Relaxed point defects in HgS2La2O2 (C2/m)

Each is one defect in a periodic cell, named by the atoms that it adds and removes. Nearby atoms may have rearranged, and its site needn't be the most stable one. Unless it was free, the lattice is the bulk crystal's, which may come from another functional.

One O vacancy (Hg9La18O17S18, charge +1, atomic moments summing to 0.4 μB), relaxed in r2SCAN:
62
Lattice="0.364 0 12.1818 0 -12.1925 0 10.2169 -6.0963 5.4321" pbc="T T T"
Hg 0.026 -12.201 0.027
O 5.137 -14.152 3.652
O 5.133 -10.235 3.651
La 6.378 -8.137 3.685
O 5.145 -6.098 3.722
La 6.38 -4.059 3.684
S 2.455 -12.2 3.76
La 6.464 -12.194 3.782
S 2.426 -8.124 3.806
S 2.428 -4.068 3.807
Hg 0.139 -12.201 4.025
Hg 0.121 -8.128 4.057
Hg 0.123 -4.057 4.062
S 7.909 -14.226 5.682
S 7.91 -10.155 5.677
O 5.198 -8.15 5.737
S 7.926 -6.096 5.666
O 5.197 -4.044 5.737
La 3.955 -14.217 5.785
O 5.22 -12.192 5.759
La 3.956 -10.171 5.784
La 3.961 -6.097 5.787
O 5.253 -14.223 7.786
La 6.511 -12.193 7.753
O 5.253 -10.164 7.786
La 6.497 -8.131 7.753
O 5.26 -6.097 7.785
La 6.498 -4.061 7.753
S 2.551 -12.194 7.873
S 2.532 -8.137 7.868
S 2.529 -4.057 7.869
Hg 0.242 -0.004 8.118
S 8.031 -14.226 9.734
S 8.033 -10.157 9.738
S 8.048 -6.096 9.743
O 5.343 -12.193 9.818
O 5.32 -8.15 9.84
O 5.321 -4.043 9.839
La 4.077 -14.218 9.859
La 4.079 -10.17 9.859
La 4.083 -6.097 9.853
La 6.697 -12.194 11.72
La 6.622 -8.137 11.822
O 5.389 -6.097 11.848
La 6.624 -4.058 11.823
O 5.385 -14.154 11.918
O 5.382 -10.233 11.918
S 2.668 -8.129 11.922
S 2.67 -4.063 11.921
S 2.712 -12.2 11.993
Hg 0.363 -4.051 12.164
Hg 10.438 -14.194 13.558
Hg 10.434 -10.194 13.562
S 8.12 -14.172 13.805
S 8.115 -10.221 13.808
S 8.149 -6.101 13.797
La 4.119 -14.317 13.916
La 4.118 -10.07 13.915
O 5.416 -8.13 13.879
La 4.191 -6.098 13.911
O 5.42 -4.066 13.88
Hg 10.579 -14.23 17.604

One S vacancy (Hg9La18O18S17, charge +2), loosely relaxed in r2SCAN:
62
Lattice="0.364 0 12.1818 0 -12.1925 0 10.2169 -6.0963 5.4321" pbc="T T T"
Hg 0.004 -8.114 0.017
Hg 0.004 -4.083 0.016
O 5.107 -14.221 3.735
La 6.373 -12.193 3.709
O 5.109 -10.164 3.736
La 6.418 -8.136 3.726
O 5.161 -6.096 3.744
La 6.417 -4.055 3.726
S 2.423 -8.226 3.816
S 2.423 -3.972 3.818
Hg 10.207 -6.1 5.442
S 7.909 -14.208 5.699
S 7.909 -10.18 5.699
S 7.911 -6.098 5.703
La 4.042 -14.317 5.817
O 5.126 -12.192 5.777
La 4.043 -10.07 5.818
O 5.247 -8.102 5.786
La 3.992 -6.098 5.819
O 5.244 -4.09 5.784
S 1.889 -12.193 6.288
O 5.24 -14.226 7.82
La 6.496 -12.192 7.777
O 5.243 -10.159 7.82
La 6.552 -8.133 7.768
O 5.296 -6.096 7.816
La 6.547 -4.059 7.767
S 2.557 -8.192 7.916
S 2.555 -3.999 7.914
Hg 0.25 -8.126 8.156
Hg 0.248 -4.065 8.158
Hg 10.336 -14.235 9.501
Hg 10.335 -10.152 9.501
S 8.015 -6.091 9.647
S 8.032 -14.22 9.762
O 5.269 -12.192 9.839
S 8.033 -10.16 9.763
La 4.134 -14.289 9.921
La 4.135 -10.096 9.922
O 5.367 -8.122 9.851
La 4.103 -6.096 9.881
O 5.365 -4.068 9.851
Hg 10.235 -6.089 10.224
La 6.651 -12.191 11.839
La 6.669 -8.115 11.836
La 6.667 -4.076 11.836
O 5.43 -14.245 11.866
S 2.66 -12.195 11.927
O 5.429 -10.138 11.866
O 5.422 -6.096 11.875
S 2.681 -8.111 11.953
S 2.681 -4.086 11.952
Hg 10.336 -6.099 13.308
S 8.159 -14.227 13.82
S 8.158 -10.158 13.821
La 4.252 -14.286 13.88
O 5.392 -12.192 13.901
La 4.253 -10.099 13.882
O 5.482 -8.124 13.893
La 4.22 -6.096 13.931
O 5.481 -4.066 13.893
S 8.144 -6.097 13.962

One La vacancy (Hg9La17O18S18, charge -3), loosely relaxed in r2SCAN:
62
Lattice="0.364 0 12.1818 0 -12.1925 0 10.2169 -6.0963 5.4321" pbc="T T T"
Hg 0.028 -8.201 0.071
Hg 0.028 -3.989 0.071
O 4.98 -14.429 3.728
O 4.98 -9.95 3.727
La 6.374 -8.193 3.699
O 5.143 -6.096 3.727
La 6.371 -3.997 3.699
S 2.415 -12.192 3.791
S 2.384 -8.101 3.799
S 2.383 -4.097 3.799
Hg 0.127 -12.191 4.053
S 7.888 -6.094 5.686
S 7.962 -14.33 5.801
La 4.011 -14.187 5.755
La 4.01 -10.194 5.754
S 7.963 -10.052 5.802
O 5.231 -8.097 5.796
La 4.001 -6.096 5.792
O 5.229 -4.093 5.796
O 5.045 -12.19 5.973
La 6.489 -12.191 7.688
O 5.296 -14.261 7.817
O 5.295 -10.122 7.816
La 6.516 -8.123 7.76
O 5.262 -6.096 7.81
La 6.515 -4.068 7.76
S 2.507 -12.193 7.877
S 2.572 -8.13 7.856
S 2.572 -4.062 7.857
Hg 0.258 -8.213 8.036
Hg 0.258 -3.977 8.036
Hg 10.306 -14.169 9.484
Hg 10.304 -10.216 9.483
La 4.12 -14.222 9.847
S 8.01 -14.213 9.754
O 5.326 -12.192 9.82
La 4.12 -10.164 9.846
S 8.01 -10.167 9.753
O 5.319 -8.109 9.823
S 8.045 -6.094 9.754
O 5.321 -4.081 9.823
La 4.087 -6.094 9.854
O 5.411 -14.257 11.815
O 5.41 -10.124 11.813
La 6.636 -8.126 11.817
O 5.383 -6.095 11.83
La 6.637 -4.063 11.818
S 2.62 -12.191 11.878
La 6.617 -12.189 11.885
S 2.687 -8.126 11.917
S 2.686 -4.063 11.917
Hg 10.434 -6.095 13.608
S 8.183 -14.32 13.718
O 5.277 -12.19 13.681
S 8.184 -10.063 13.719
O 5.471 -8.094 13.846
S 8.132 -6.093 13.826
O 5.471 -4.093 13.847
La 4.252 -14.188 13.941
La 4.252 -10.19 13.94
La 4.241 -6.093 13.912
Hg 10.541 -6.094 17.556

One Hg vacancy (Hg8La18O18S18, charge -2), loosely relaxed in r2SCAN:
62
Lattice="0.364 0 12.1818 0 -12.1925 0 10.2169 -6.0963 5.4321" pbc="T T T"
O 5.139 -14.218 3.734
La 6.386 -12.191 3.711
O 5.139 -10.166 3.734
La 6.374 -8.082 3.744
O 5.051 -6.097 3.705
La 6.374 -4.111 3.745
S 2.427 -12.194 3.805
S 2.416 -8.149 3.777
S 2.416 -4.045 3.777
Hg 10.215 -14.3 5.432
S 7.912 -14.226 5.69
S 7.912 -10.155 5.689
S 7.748 -6.097 5.694
La 3.949 -14.211 5.793
O 5.197 -12.192 5.762
La 3.948 -10.174 5.793
O 5.103 -8.153 5.762
La 3.941 -6.097 5.791
O 5.103 -4.039 5.761
La 6.511 -12.191 7.744
La 6.484 -8.076 7.709
La 6.484 -4.115 7.708
O 5.26 -14.216 7.78
O 5.259 -10.167 7.781
O 5.157 -6.096 7.817
S 2.545 -12.193 7.873
S 2.538 -8.152 7.881
S 2.537 -4.042 7.88
Hg 0.248 -12.193 8.2
Hg 0.244 -8.162 8.156
Hg 0.243 -4.029 8.156
Hg 10.331 -6.095 9.412
Hg 10.336 -14.259 9.456
Hg 10.336 -10.125 9.456
S 8.042 -14.247 9.732
S 8.041 -10.135 9.732
S 8.035 -6.093 9.739
O 5.421 -12.191 9.795
O 5.321 -8.118 9.832
O 5.319 -4.071 9.831
La 4.095 -14.172 9.903
La 4.098 -10.208 9.907
La 4.068 -6.095 9.869
La 6.638 -12.191 11.821
La 6.631 -8.113 11.82
La 6.629 -4.076 11.819
O 5.475 -14.248 11.851
S 2.832 -12.191 11.92
O 5.478 -10.134 11.853
S 2.667 -8.132 11.924
O 5.382 -6.095 11.851
S 2.666 -4.061 11.922
Hg 0.363 -3.987 12.18
S 8.163 -14.243 13.835
S 8.163 -10.139 13.835
S 8.153 -6.094 13.806
La 4.206 -14.179 13.867
O 5.528 -12.192 13.907
La 4.205 -10.205 13.869
O 5.44 -8.121 13.878
La 4.192 -6.096 13.901
O 5.441 -4.07 13.878

One Hg vacancy (Hg8La18O18S18, charge -1, atomic moments summing to 0.6 μB), relaxed in r2SCAN:
62
Lattice="0.364 0 12.1818 0 -12.1925 0 10.2169 -6.0963 5.4321" pbc="T T T"
O 5.139 -14.222 3.731
La 6.381 -12.192 3.702
O 5.14 -10.162 3.73
La 6.381 -8.108 3.719
O 5.098 -6.097 3.721
La 6.381 -4.083 3.719
S 2.428 -12.194 3.808
S 2.42 -8.14 3.791
S 2.421 -4.055 3.792
Hg 10.215 -14.272 5.431
S 7.91 -14.225 5.688
S 7.912 -10.157 5.688
S 7.813 -6.09 5.691
La 3.955 -14.221 5.793
O 5.198 -12.191 5.761
La 3.956 -10.163 5.793
O 5.154 -8.137 5.763
La 3.942 -6.097 5.792
O 5.152 -4.055 5.762
La 6.499 -8.105 7.736
La 6.497 -4.085 7.736
O 5.259 -14.219 7.785
La 6.504 -12.191 7.753
O 5.26 -10.163 7.785
O 5.21 -6.096 7.8
S 2.544 -12.194 7.871
S 2.542 -8.14 7.873
S 2.542 -4.053 7.873
Hg 0.243 -8.149 8.142
Hg 0.243 -4.042 8.143
Hg 0.244 0.001 8.172
Hg 10.335 -6.096 9.44
Hg 10.336 -14.245 9.469
Hg 10.336 -10.139 9.47
S 8.037 -14.234 9.739
S 8.037 -10.147 9.739
S 8.035 -6.093 9.74
O 5.369 -12.191 9.813
O 5.319 -8.123 9.826
O 5.319 -4.067 9.827
La 4.08 -14.202 9.876
La 4.081 -10.181 9.876
La 4.075 -6.096 9.859
La 6.637 -12.189 11.821
O 5.425 -10.15 11.85
La 6.622 -8.123 11.818
La 6.623 -4.067 11.818
O 5.427 -14.232 11.85
S 2.766 -12.196 11.922
S 2.667 -8.13 11.924
O 5.381 -6.096 11.85
S 2.669 -4.063 11.925
Hg 0.364 -4.015 12.18
S 8.158 -14.234 13.82
S 8.158 -10.147 13.821
S 8.151 -6.094 13.804
La 4.198 -14.205 13.895
O 5.482 -12.191 13.892
La 4.199 -10.179 13.895
O 5.442 -8.126 13.882
La 4.202 -6.097 13.912
O 5.442 -4.066 13.882

One interstitial O atom (Hg9La18O19S18, charge -2), loosely relaxed in r2SCAN:
64
Lattice="0.364 0 12.1818 0 -12.1925 0 10.2169 -6.0963 5.4321" pbc="T T T"
Hg 0.078 -11.89 0.303
Hg 0.073 -8.512 0.362
O 0.809 -10.183 1.942
O 5.154 -14.245 3.73
La 6.343 -12.189 3.682
Hg 0.16 -11.824 3.675
O 5.123 -10.169 3.734
Hg 0.164 -8.453 3.738
La 6.35 -8.154 3.683
O 5.156 -6.099 3.729
La 6.398 -4.074 3.713
S 2.43 -4.079 3.798
S 2.504 -12.271 3.875
S 2.504 -8.068 3.875
Hg 0.126 -4.071 4.06
S 7.932 -14.256 5.689
S 7.919 -10.173 5.684
S 7.937 -6.089 5.685
La 3.963 -14.235 5.792
O 5.216 -12.208 5.771
La 3.969 -10.173 5.788
O 5.219 -8.138 5.771
La 3.966 -6.11 5.793
O 5.181 -4.078 5.757
La 6.541 -4.077 7.749
O 5.243 -14.235 7.791
La 6.518 -12.228 7.755
O 5.28 -10.173 7.791
La 6.52 -8.118 7.756
O 5.245 -6.113 7.79
S 2.553 -12.203 7.876
S 2.552 -8.145 7.872
S 2.533 -4.08 7.864
Hg 0.247 -8.14 8.126
Hg 0.248 -0.015 8.118
S 8.084 -14.275 9.686
S 8.091 -6.064 9.682
O 5.338 -12.211 9.818
S 8.04 -10.171 9.752
O 5.341 -8.136 9.815
O 5.305 -4.076 9.824
La 4.086 -14.234 9.858
La 4.087 -10.17 9.872
La 4.085 -6.114 9.858
O 5.402 -14.242 11.841
La 6.583 -12.185 11.838
O 5.365 -10.171 11.849
La 6.587 -8.16 11.838
O 5.404 -6.102 11.841
La 6.639 -4.077 11.79
S 2.715 -12.258 11.877
S 2.704 -8.085 11.876
S 2.675 -4.077 11.926
Hg 0.37 -4.079 12.178
Hg 10.45 -10.174 13.555
S 8.158 -14.231 13.792
S 8.148 -10.172 13.81
S 8.16 -6.113 13.791
La 4.21 -14.225 13.914
O 5.42 -12.202 13.884
La 3.934 -10.161 13.936
O 5.43 -8.135 13.885
La 4.21 -6.121 13.91
O 5.462 -4.076 13.877

One interstitial O atom (Hg9La18O19S18, charge -1, atomic moments summing to 0.8 μB), loosely relaxed in r2SCAN:
64
Lattice="0.364 0 12.1818 0 -12.1925 0 10.2169 -6.0963 5.4321" pbc="T T T"
Hg 0.067 -12.082 0.126
Hg 0.029 -8.283 0.14
O 0.926 -10.3 1.965
O 5.143 -14.236 3.728
La 6.346 -12.186 3.681
O 5.112 -10.168 3.728
La 6.356 -8.149 3.684
O 5.153 -6.098 3.729
La 6.391 -4.076 3.701
S 2.453 -12.21 3.812
S 2.431 -4.056 3.8
Hg 0.125 -12.007 3.857
S 2.489 -8.047 3.895
Hg 0.164 -8.231 3.969
Hg 0.127 -4.063 4.067
S 7.928 -14.253 5.696
S 7.917 -10.179 5.683
S 7.941 -6.104 5.676
La 3.966 -14.237 5.793
O 5.202 -12.205 5.761
La 3.962 -10.164 5.792
O 5.215 -8.137 5.77
La 3.971 -6.1 5.802
O 5.206 -4.07 5.762
O 5.27 -14.24 7.781
S 2.552 -12.204 7.849
La 6.511 -12.212 7.754
O 5.277 -10.171 7.787
La 6.518 -8.127 7.756
O 5.266 -6.107 7.791
La 6.541 -4.081 7.754
S 2.553 -8.143 7.889
S 2.543 -4.078 7.865
Hg 0.247 -8.133 8.132
Hg 0.249 -0.022 8.112
S 8.068 -14.241 9.727
S 8.04 -10.163 9.748
S 8.053 -6.077 9.706
La 4.092 -14.245 9.844
O 5.338 -12.208 9.812
O 5.327 -8.139 9.82
O 5.328 -4.079 9.818
La 4.087 -10.183 9.858
La 4.096 -6.108 9.852
O 5.404 -14.246 11.842
S 2.719 -12.29 11.837
La 6.596 -12.188 11.83
La 6.594 -8.155 11.833
O 5.389 -6.106 11.846
La 6.639 -4.077 11.805
O 5.355 -10.17 11.851
S 2.678 -8.139 11.925
S 2.673 -4.096 11.926
Hg 0.368 -4.08 12.172
Hg 10.456 -10.171 13.553
S 8.159 -14.231 13.81
S 8.152 -10.17 13.808
S 8.16 -6.111 13.792
La 4.206 -14.231 13.901
O 5.415 -12.202 13.88
La 4.023 -10.176 13.924
O 5.413 -8.139 13.883
La 4.208 -6.111 13.92
O 5.455 -4.075 13.879

One interstitial S atom (Hg9La18O18S19, charge -2), loosely relaxed in r2SCAN:
64
Lattice="0.364 0 12.1818 0 -12.1925 0 10.2169 -6.0963 5.4321" pbc="T T T"
Hg 0.022 -12.105 0.089
Hg 0.021 -8.241 0.095
S 0.417 -10.175 1.978
O 5.153 -14.247 3.722
La 6.36 -12.202 3.692
O 5.129 -10.171 3.727
La 6.364 -8.145 3.691
O 5.158 -6.097 3.719
La 6.402 -4.076 3.705
S 2.441 -4.079 3.802
S 2.513 -12.322 3.918
Hg 0.147 -12.09 3.934
Hg 0.148 -8.253 3.933
S 2.513 -8.023 3.92
Hg 0.137 -4.078 4.065
S 7.877 -14.172 5.617
S 7.877 -6.168 5.619
S 7.925 -10.171 5.683
La 3.986 -14.241 5.798
O 5.216 -12.2 5.772
La 3.966 -10.17 5.788
O 5.219 -8.147 5.775
La 3.986 -6.103 5.798
O 5.222 -4.077 5.766
La 6.588 -4.076 7.748
O 5.286 -14.243 7.789
La 6.524 -12.217 7.754
O 5.278 -10.173 7.792
La 6.525 -8.128 7.755
O 5.285 -6.103 7.789
S 2.564 -12.203 7.872
S 2.563 -8.141 7.875
S 2.551 -4.078 7.866
Hg 0.257 -8.13 8.119
Hg 0.247 -4.077 8.12
Hg 0.258 -0.021 8.119
S 8.049 -10.171 9.749
S 8.039 -14.2 9.769
O 5.339 -12.203 9.817
O 5.34 -8.142 9.816
S 8.039 -6.139 9.768
O 5.346 -4.075 9.814
La 4.108 -14.235 9.851
La 4.089 -10.171 9.869
La 4.109 -6.103 9.851
O 5.404 -14.241 11.845
S 2.714 -12.301 11.833
La 6.605 -12.197 11.823
La 6.609 -8.145 11.822
S 2.713 -8.042 11.831
O 5.407 -6.101 11.848
La 6.646 -4.076 11.801
O 5.372 -10.171 11.855
S 2.685 -4.081 11.923
Hg 0.378 -4.079 12.171
S 8.167 -14.233 13.794
S 8.162 -10.17 13.808
S 8.168 -6.11 13.796
La 4.21 -14.228 13.915
O 5.431 -12.201 13.882
La 4.063 -10.17 13.93
O 5.435 -8.144 13.88
La 4.211 -6.119 13.915
O 5.46 -4.075 13.877

One interstitial S atom (Hg9La18O18S19, charge -1, atomic moments summing to 0.7 μB), relaxed in r2SCAN:
64
Lattice="0.364 0 12.1818 0 -12.1925 0 10.2169 -6.0963 5.4321" pbc="T T T"
Hg 0.011 -12.158 0.006
Hg 0.005 -8.218 0.029
S 0.521 -10.189 1.991
O 5.154 -14.241 3.725
La 6.369 -12.195 3.688
O 5.133 -10.171 3.727
La 6.373 -8.146 3.691
O 5.162 -6.097 3.724
La 6.407 -4.076 3.701
S 2.439 -4.066 3.803
S 2.469 -12.298 3.864
S 2.496 -8.018 3.891
Hg 0.133 -12.137 4.016
Hg 0.156 -8.19 4.031
Hg 0.134 -4.075 4.064
S 7.895 -14.19 5.648
S 7.892 -6.159 5.642
S 7.925 -10.177 5.682
La 3.983 -14.246 5.799
O 5.205 -12.202 5.763
La 3.961 -10.165 5.787
O 5.212 -8.142 5.767
La 3.987 -6.097 5.798
O 5.225 -4.073 5.763
La 6.567 -4.078 7.749
O 5.286 -14.242 7.783
La 6.517 -12.206 7.754
O 5.268 -10.173 7.788
La 6.516 -8.136 7.754
O 5.282 -6.104 7.788
S 2.561 -12.206 7.859
S 2.56 -8.14 7.872
S 2.553 -4.077 7.865
Hg 0.256 -8.135 8.119
Hg 0.249 -4.076 8.119
Hg 0.257 -0.018 8.118
S 8.044 -10.171 9.745
La 4.103 -14.242 9.846
S 8.046 -14.214 9.759
O 5.335 -12.205 9.817
O 5.329 -8.142 9.819
La 4.102 -6.101 9.848
S 8.034 -6.126 9.76
O 5.346 -4.077 9.812
La 4.085 -10.176 9.862
O 5.404 -14.241 11.843
La 6.614 -12.196 11.821
La 6.614 -8.148 11.823
O 5.398 -6.103 11.847
La 6.643 -4.076 11.806
S 2.704 -12.288 11.858
O 5.37 -10.171 11.854
S 2.69 -8.078 11.881
S 2.685 -4.081 11.923
Hg 0.377 -4.077 12.169
S 8.168 -14.232 13.801
S 8.162 -10.171 13.804
S 8.169 -6.108 13.795
La 4.218 -14.239 13.905
O 5.433 -12.203 13.883
La 4.108 -10.167 13.929
O 5.438 -8.138 13.882
La 4.218 -6.105 13.916
O 5.467 -4.074 13.88

One interstitial La atom (Hg9La19O18S18, charge +3), loosely relaxed in r2SCAN:
64
Lattice="0.364 0 12.1818 0 -12.1925 0 10.2169 -6.0963 5.4321" pbc="T T T"
Hg 0.015 -4.071 0.015
La 0.866 -10.221 1.762
S 2.277 -12.03 3.593
S 2.264 -8.353 3.581
O 5.141 -14.235 3.736
La 6.45 -12.233 3.733
La 6.454 -8.099 3.736
O 5.139 -6.103 3.737
La 6.391 -4.073 3.688
O 5.235 -10.164 3.76
S 2.442 -4.078 3.816
Hg 0.136 -4.072 4.048
S 7.914 -14.234 5.717
S 7.93 -10.166 5.692
S 7.943 -6.087 5.722
La 3.975 -14.248 5.81
O 5.194 -12.202 5.764
La 3.993 -10.166 5.809
O 5.194 -8.131 5.767
La 3.978 -6.084 5.814
O 5.234 -4.07 5.776
O 5.28 -14.235 7.794
La 6.513 -12.181 7.764
O 5.273 -10.166 7.784
La 6.514 -8.15 7.763
O 5.287 -6.098 7.795
La 6.463 -4.067 7.786
S 2.56 -12.203 7.851
S 2.561 -8.129 7.852
S 2.571 -4.07 7.876
Hg 0.26 -12.185 8.128
Hg 0.261 -8.147 8.128
Hg 0.262 -4.07 8.12
Hg 10.263 -14.102 9.667
S 8.05 -10.166 9.737
Hg 10.275 -6.272 9.699
La 4.093 -14.238 9.85
S 7.983 -14.229 9.772
O 5.323 -12.2 9.825
La 4.118 -10.167 9.825
O 5.321 -8.135 9.823
La 4.094 -6.097 9.847
S 7.995 -6.102 9.777
O 5.331 -4.072 9.83
La 6.7 -12.23 11.788
O 5.465 -10.167 11.818
La 6.699 -8.105 11.785
La 6.637 -4.072 11.842
O 5.385 -14.232 11.854
O 5.38 -6.106 11.855
S 2.679 -4.078 11.925
S 2.563 -12.051 12.07
S 2.548 -8.338 12.08
S 8.178 -14.238 13.831
S 8.171 -10.166 13.813
S 8.177 -6.098 13.832
La 4.239 -14.255 13.92
O 5.531 -12.232 13.886
La 4.569 -10.166 13.912
O 5.534 -8.106 13.888
La 4.24 -6.086 13.92
O 5.455 -4.075 13.89
Hg 10.485 -13.908 17.335
Hg 10.496 -6.484 17.294

One interstitial La atom (Hg9La19O18S18, charge +2, atomic moments summing to 0.6 μB), loosely relaxed in r2SCAN:
64
Lattice="0.364 0 12.1818 0 -12.1925 0 10.2169 -6.0963 5.4321" pbc="T T T"
Hg 0.025 -4.089 0.026
La 0.546 -10.861 1.161
S 2.183 -12.03 3.427
O 5.136 -14.21 3.75
La 6.411 -12.187 3.733
La 6.418 -4.026 3.724
O 5.222 -10.118 3.78
S 2.451 -8.139 3.805
La 6.472 -8.089 3.753
O 5.217 -6.068 3.78
S 2.453 -4.023 3.847
Hg 0.152 -8.09 4.115
Hg 0.145 -4.05 4.092
S 7.848 -14.123 5.72
S 7.935 -10.132 5.727
La 3.982 -14.226 5.825
O 5.171 -12.162 5.775
La 4.001 -10.105 5.832
O 5.271 -8.091 5.803
La 3.997 -6.073 5.832
O 5.253 -4.041 5.797
S 8.388 -5.894 5.86
O 5.278 -14.213 7.811
S 2.569 -12.165 7.761
La 6.51 -12.162 7.787
O 5.288 -10.126 7.812
La 6.54 -8.113 7.811
O 5.306 -6.078 7.828
La 6.488 -4.038 7.814
S 2.575 -8.101 7.917
S 2.572 -4.051 7.901
Hg 0.275 -12.168 8.093
Hg 0.266 -8.108 8.148
Hg 0.262 -4.037 8.162
Hg 10.234 -6.156 9.69
S 8.066 -14.231 9.752
O 5.33 -12.183 9.842
S 8.055 -10.148 9.775
La 4.084 -14.227 9.864
La 4.106 -10.158 9.854
O 5.326 -8.122 9.854
La 4.103 -6.087 9.876
S 7.955 -6.089 9.88
O 5.332 -4.055 9.856
S 2.496 -12.287 11.819
La 6.653 -12.192 11.831
La 6.668 -8.107 11.838
O 5.389 -14.218 11.872
O 5.402 -10.14 11.867
O 5.37 -6.096 11.897
La 6.637 -4.049 11.862
S 2.697 -4.167 11.971
S 2.484 -8.465 12.085
S 8.178 -14.203 13.84
S 8.167 -10.15 13.834
La 4.225 -14.234 13.929
O 5.458 -12.187 13.914
O 5.528 -8.087 13.938
S 8.194 -6.069 13.865
O 5.47 -4.05 13.928
La 4.424 -10.1 13.979
La 4.253 -6.07 13.982
Hg 10.376 -7.285 16.448
Hg 10.467 -13.894 17.526

One interstitial Hg atom (Hg10La18O18S18, charge +2), loosely relaxed in r2SCAN:
64
Lattice="0.364 0 12.1818 0 -12.1925 0 10.2169 -6.0963 5.4321" pbc="T T T"
Hg 0.011 -4.046 0.007
Hg 1.226 -10.398 2.073
S 2.126 -8.476 3.496
O 5.154 -14.234 3.736
La 6.462 -12.233 3.724
La 6.435 -8.107 3.714
O 5.091 -6.117 3.716
La 6.374 -4.077 3.685
O 5.222 -10.171 3.752
S 2.439 -4.163 3.793
S 2.394 -12.278 3.882
Hg 0.136 -4.106 4.023
Hg 9.96 -6.133 5.383
S 7.977 -14.275 5.721
S 7.925 -10.164 5.693
O 5.15 -8.143 5.742
S 7.703 -6.134 5.666
La 3.966 -14.252 5.81
O 5.214 -12.213 5.759
La 3.993 -10.194 5.807
La 3.971 -6.079 5.816
O 5.198 -4.07 5.761
La 6.496 -8.146 7.74
O 5.263 -14.233 7.784
La 6.503 -12.192 7.757
O 5.268 -10.17 7.78
S 2.548 -8.142 7.772
O 5.263 -6.098 7.779
La 6.483 -4.068 7.752
S 2.566 -12.196 7.949
S 2.56 -4.073 7.865
Hg 0.254 -8.153 8.095
Hg 0.256 -4.074 8.12
Hg 0.261 -12.174 8.153
Hg 10.118 -14.205 9.505
S 8.054 -10.169 9.716
Hg 10.306 -6.276 9.669
S 8.015 -6.08 9.726
La 4.094 -14.254 9.826
S 7.86 -14.21 9.775
O 5.289 -12.193 9.832
La 4.117 -10.13 9.83
O 5.348 -8.119 9.804
La 4.079 -6.093 9.841
O 5.324 -4.064 9.814
La 6.692 -12.224 11.786
O 5.513 -10.152 11.78
La 6.731 -8.083 11.76
O 5.414 -6.089 11.826
La 6.626 -4.059 11.825
O 5.35 -14.216 11.851
S 2.728 -8.091 11.88
S 2.676 -3.98 11.926
Hg 0.415 -8.075 12.111
S 2.406 -11.875 12.289
S 8.17 -14.246 13.803
S 8.171 -10.164 13.805
S 8.175 -6.078 13.812
La 4.241 -14.251 13.93
O 5.529 -12.231 13.875
La 4.601 -10.131 13.854
O 5.565 -8.075 13.856
La 4.235 -6.083 13.864
O 5.45 -4.067 13.878

O in place of one La atom (Hg9La17O19S18, charge -1), loosely relaxed in r2SCAN:
63
Lattice="0.364 0 12.1818 0 -12.1925 0 10.2169 -6.0963 5.4321" pbc="T T T"
Hg 0.108 -3.859 0.097
La 6.32 -4.074 3.632
La 6.391 -8.197 3.683
O 5.126 -6.133 3.724
O 4.926 -14.489 3.759
O 5.022 -9.99 3.765
S 2.431 -8.16 3.848
S 2.357 -4.144 3.82
S 2.434 -12.23 3.87
Hg 0.136 -8.137 4.061
Hg 0.13 -0.026 4.104
O 6.804 -12.459 5.006
S 7.588 -13.951 5.424
O 5.495 -12.36 5.72
La 4.039 -10.145 5.736
S 7.928 -5.793 5.698
La 3.931 -14.355 5.752
O 5.244 -8.124 5.811
La 3.967 -6.139 5.797
O 5.191 -4.119 5.811
S 8.067 -9.841 5.891
O 5.274 -14.2 7.81
S 2.594 -12.224 7.813
O 5.294 -10.224 7.781
S 2.582 -8.19 7.836
La 6.496 -8.116 7.807
O 5.24 -6.107 7.825
La 6.436 -4.08 7.803
La 6.574 -12.172 7.909
S 2.545 -4.093 7.865
Hg 0.263 -8.277 7.999
Hg 0.274 -0.031 8.055
Hg 10.28 -10.238 9.528
S 8.045 -14.256 9.661
S 8.034 -6.112 9.748
S 7.984 -10.176 9.811
O 5.263 -8.151 9.823
O 5.284 -4.086 9.82
La 4.084 -14.221 9.875
O 5.345 -12.19 9.856
La 4.082 -10.19 9.862
La 4.035 -6.114 9.863
O 5.415 -14.264 11.826
O 5.336 -10.135 11.845
La 6.607 -8.149 11.832
O 5.334 -6.133 11.829
La 6.612 -4.096 11.814
S 2.641 -12.191 11.88
S 2.395 -8.02 11.932
S 2.742 -4.045 11.915
La 6.613 -12.203 11.958
Hg 10.443 -10.088 13.47
S 8.19 -14.359 13.71
O 5.265 -12.215 13.734
S 8.156 -10.085 13.741
S 8.188 -6.126 13.788
O 5.438 -4.133 13.835
La 4.219 -14.214 13.943
O 5.427 -8.124 13.863
La 4.187 -6.128 13.911
La 4.23 -10.231 13.98
Hg 10.329 -13.723 17.455
Hg 10.57 -18.165 17.557
